Relaxed structures: Pm-3m LaZn(100) on I-4 ZnGa2S4(100)

4 cells of LaZn(100) on 1 of ZnGa2S4(100), with [011] along [010]; the film is strained by −0.1% and −2.2% in the plane and +1.6% along its normal. The learned potential PET-MAD placed the film on the substrate, for up to three pairs of terminations. DFT then relaxed up to 6 Å on each side of the interface, with the rest of the substrate held and the rest of the film rigid, and the same atoms of each slab alone.

The interface (14 Ga, 16 La, 28 S and 23 Zn atoms), relaxed in r2SCAN+rVV10:
81
Lattice="5.2788 0 0 0 10.3367 0 0 0 46.08" pbc="T T F"
S 1.373 1.212 6.696
S 3.924 3.956 6.808
Ga 2.604 2.518 7.936
Zn 0.304 0.399 8.419
Ga 4.95 4.748 8.531
S 3.95 6.545 9.449
S 1.371 3.785 9.54
S 1.383 8.983 9.492
S 3.9 1.396 9.555
Ga 0.016 7.769 10.848
Ga 2.666 10.332 10.839
Zn 2.616 5.214 10.874
S 1.312 1.339 12.113
S 4.01 3.832 12.152
S 1.33 6.544 12.248
S 3.907 8.981 12.185
Zn 0 0 13.491
Ga 2.639 2.584 13.491
Ga 0 5.168 13.491
S 1.26 3.813 14.828
S 3.942 6.524 14.75
S 1.38 8.981 14.793
S 3.976 1.356 14.87
Ga 2.639 0 16.13
Zn 2.639 5.168 16.13
Ga 0 7.753 16.13
S 1.302 1.356 17.39
S 4.019 3.813 17.433
S 1.337 6.524 17.51
S 3.899 8.981 17.467
Zn 0 0 18.77
Ga 2.639 2.584 18.77
Ga 0 5.168 18.77
S 3.918 6.517 20.01
S 1.381 8.952 20.026
S 1.258 3.809 20.12
S 3.987 1.374 20.155
Zn 2.597 5.191 21.441
Ga 5.259 7.744 21.373
Ga 2.668 10.299 21.35
S 3.982 9.04 22.739
S 1.284 1.079 22.774
S 4.102 4.021 22.8
S 1.199 6.51 22.843
Ga 2.743 2.502 23.705
Ga 4.235 6.079 24.147
Zn 1.359 9.173 24.093
S 3.997 1.16 25.229
S 1.492 3.75 25.265
La 4.021 8.671 25.903
La 1.515 6.574 25.964
La 1.364 1.051 26.373
La 4.135 3.826 26.407
Zn 4.104 6.372 28.145
Zn 1.409 8.915 28.203
Zn 4.033 1.197 28.385
Zn 1.465 3.756 28.395
La 1.441 6.321 29.977
La 4.054 8.957 29.951
La 1.413 1.208 30.188
La 4.079 3.775 30.189
Zn 4.063 1.194 31.955
Zn 1.424 3.779 31.955
Zn 4.063 6.363 31.955
Zn 1.424 8.947 31.955
La 1.424 1.194 33.853
La 4.063 3.779 33.853
La 1.424 6.363 33.853
La 4.063 8.947 33.853
Zn 4.072 1.196 35.746
Zn 1.432 3.78 35.746
Zn 4.072 6.364 35.746
Zn 1.432 8.948 35.746
La 1.427 1.186 37.633
La 4.067 3.77 37.633
La 1.427 6.355 37.633
La 4.067 8.939 37.633
Zn 4.071 1.187 39.342
Zn 1.432 3.771 39.342
Zn 4.071 6.355 39.342
Zn 1.432 8.939 39.342

The strained slab of Pm-3m LaZn(100) alone (16 La and 16 Zn atoms), relaxed in r2SCAN+rVV10:
32
Lattice="5.2788 0 0 0 10.3367 0 0 0 25.92" pbc="T T F"
La 1.387 1.236 6.562
La 4.026 3.82 6.562
La 1.387 6.404 6.562
La 4.026 8.988 6.562
Zn 4.026 1.235 8.248
Zn 1.387 3.819 8.248
Zn 4.026 6.403 8.248
Zn 1.387 8.987 8.248
La 1.388 1.235 10.162
La 4.028 3.819 10.162
La 1.388 6.403 10.162
La 4.028 8.987 10.162
Zn 4.027 1.235 12.011
Zn 1.388 3.819 12.011
Zn 4.027 6.403 12.011
Zn 1.388 8.987 12.011
La 1.388 1.235 13.909
La 4.027 3.819 13.909
La 1.388 6.403 13.909
La 4.027 8.987 13.909
Zn 4.035 1.236 15.802
Zn 1.396 3.82 15.802
Zn 4.035 6.404 15.802
Zn 1.396 8.989 15.802
La 1.391 1.227 17.689
La 4.03 3.811 17.689
La 1.391 6.395 17.689
La 4.03 8.979 17.689
Zn 4.035 1.227 19.398
Zn 1.395 3.811 19.398
Zn 4.035 6.395 19.398
Zn 1.395 8.98 19.398

The interface (14 Ga, 16 La, 28 S and 23 Zn atoms), relaxed in r2SCAN+rVV10:
81
Lattice="5.2788 0 0 0 10.3367 0 0 0 46.08" pbc="T T F"
S 1.373 1.212 6.966
S 3.924 3.956 7.078
Ga 2.604 2.518 8.206
Zn 0.304 0.399 8.689
Ga 4.95 4.748 8.801
S 3.95 6.545 9.719
S 3.9 1.396 9.825
S 1.371 3.785 9.81
S 1.383 8.983 9.762
Zn 2.616 5.214 11.144
Ga 0.016 7.769 11.118
Ga 2.666 10.332 11.109
S 1.312 1.339 12.382
S 4.01 3.832 12.421
S 1.33 6.544 12.517
S 3.907 8.981 12.455
Zn 0 0 13.761
Ga 2.639 2.584 13.761
Ga 0 5.168 13.761
S 3.942 6.524 15.02
S 3.976 1.356 15.14
S 1.26 3.813 15.097
S 1.38 8.981 15.063
Ga 2.639 0 16.4
Zn 2.639 5.168 16.4
Ga 0 7.753 16.4
S 1.302 1.356 17.66
S 4.019 3.813 17.702
S 3.899 8.981 17.737
S 1.337 6.524 17.78
Zn 0 0 19.039
Ga 2.639 2.584 19.039
Ga 0 5.168 19.039
S 3.945 6.548 20.287
S 1.382 8.946 20.317
S 3.976 1.341 20.414
S 1.262 3.824 20.378
Zn 2.6 5.232 21.669
Ga 5.278 7.761 21.685
Ga 2.672 10.271 21.651
S 4.091 3.869 22.82
S 1.258 1.236 22.878
S 1.253 6.519 23.138
S 3.939 8.977 23.055
Ga 2.687 2.578 23.97
Ga 4.895 5.354 24.477
Zn 0.346 10.039 24.498
S 3.878 1.245 25.434
S 1.43 3.867 25.425
Zn 1.306 7.939 25.727
Zn 2.994 5.967 26.072
Zn 2.114 0.016 26.456
Zn 0.397 2.118 26.711
La 0.259 5.417 27.724
La 4.955 9.794 27.793
La 2.897 2.812 27.889
La 2.665 7.719 28.532
Zn 2.329 0.259 29.648
Zn 0.291 2.389 29.561
Zn 2.589 5.071 29.997
Zn 0.044 7.617 30.05
La 2.628 2.514 31.78
La 5.267 5.098 31.78
La 2.628 7.682 31.78
La 5.267 10.266 31.78
Zn 5.267 2.514 33.678
Zn 2.628 5.098 33.678
Zn 5.267 7.682 33.678
Zn 2.628 10.266 33.678
La 2.626 2.51 35.506
La 5.266 5.094 35.506
La 2.626 7.678 35.506
La 5.266 10.262 35.506
Zn 5.268 2.508 37.468
Zn 2.629 5.092 37.468
Zn 5.268 7.676 37.468
Zn 2.629 10.261 37.468
La 2.626 2.502 39.169
La 5.266 5.087 39.169
La 2.626 7.671 39.169
La 5.266 10.255 39.169

The strained slab of Pm-3m LaZn(100) alone (16 La and 16 Zn atoms), relaxed in r2SCAN+rVV10:
32
Lattice="5.2788 0 0 0 10.3367 0 0 0 25.92" pbc="T T F"
Zn 4.924 2.491 6.409
Zn 2.96 5.087 6.406
Zn 4.915 7.696 6.412
Zn 2.988 10.242 6.415
La 2.502 2.501 8.212
La 0.107 5.088 8.205
La 2.501 7.67 8.225
La 0.119 10.257 8.232
Zn 5.097 2.509 10.073
Zn 2.792 5.084 10.071
Zn 5.099 7.666 10.077
Zn 2.793 10.259 10.078
La 2.625 2.504 12.008
La 5.264 5.088 12.008
La 2.625 7.672 12.008
La 5.264 10.256 12.008
Zn 5.264 2.504 13.906
Zn 2.625 5.088 13.906
Zn 5.264 7.672 13.906
Zn 2.625 10.256 13.906
La 2.623 2.5 15.733
La 5.263 5.084 15.733
La 2.623 7.668 15.733
La 5.263 10.252 15.733
Zn 5.265 2.498 17.695
Zn 2.626 5.082 17.695
Zn 5.265 7.667 17.695
Zn 2.626 10.251 17.695
La 2.623 2.493 19.396
La 5.263 5.077 19.396
La 2.623 7.661 19.396
La 5.263 10.245 19.396
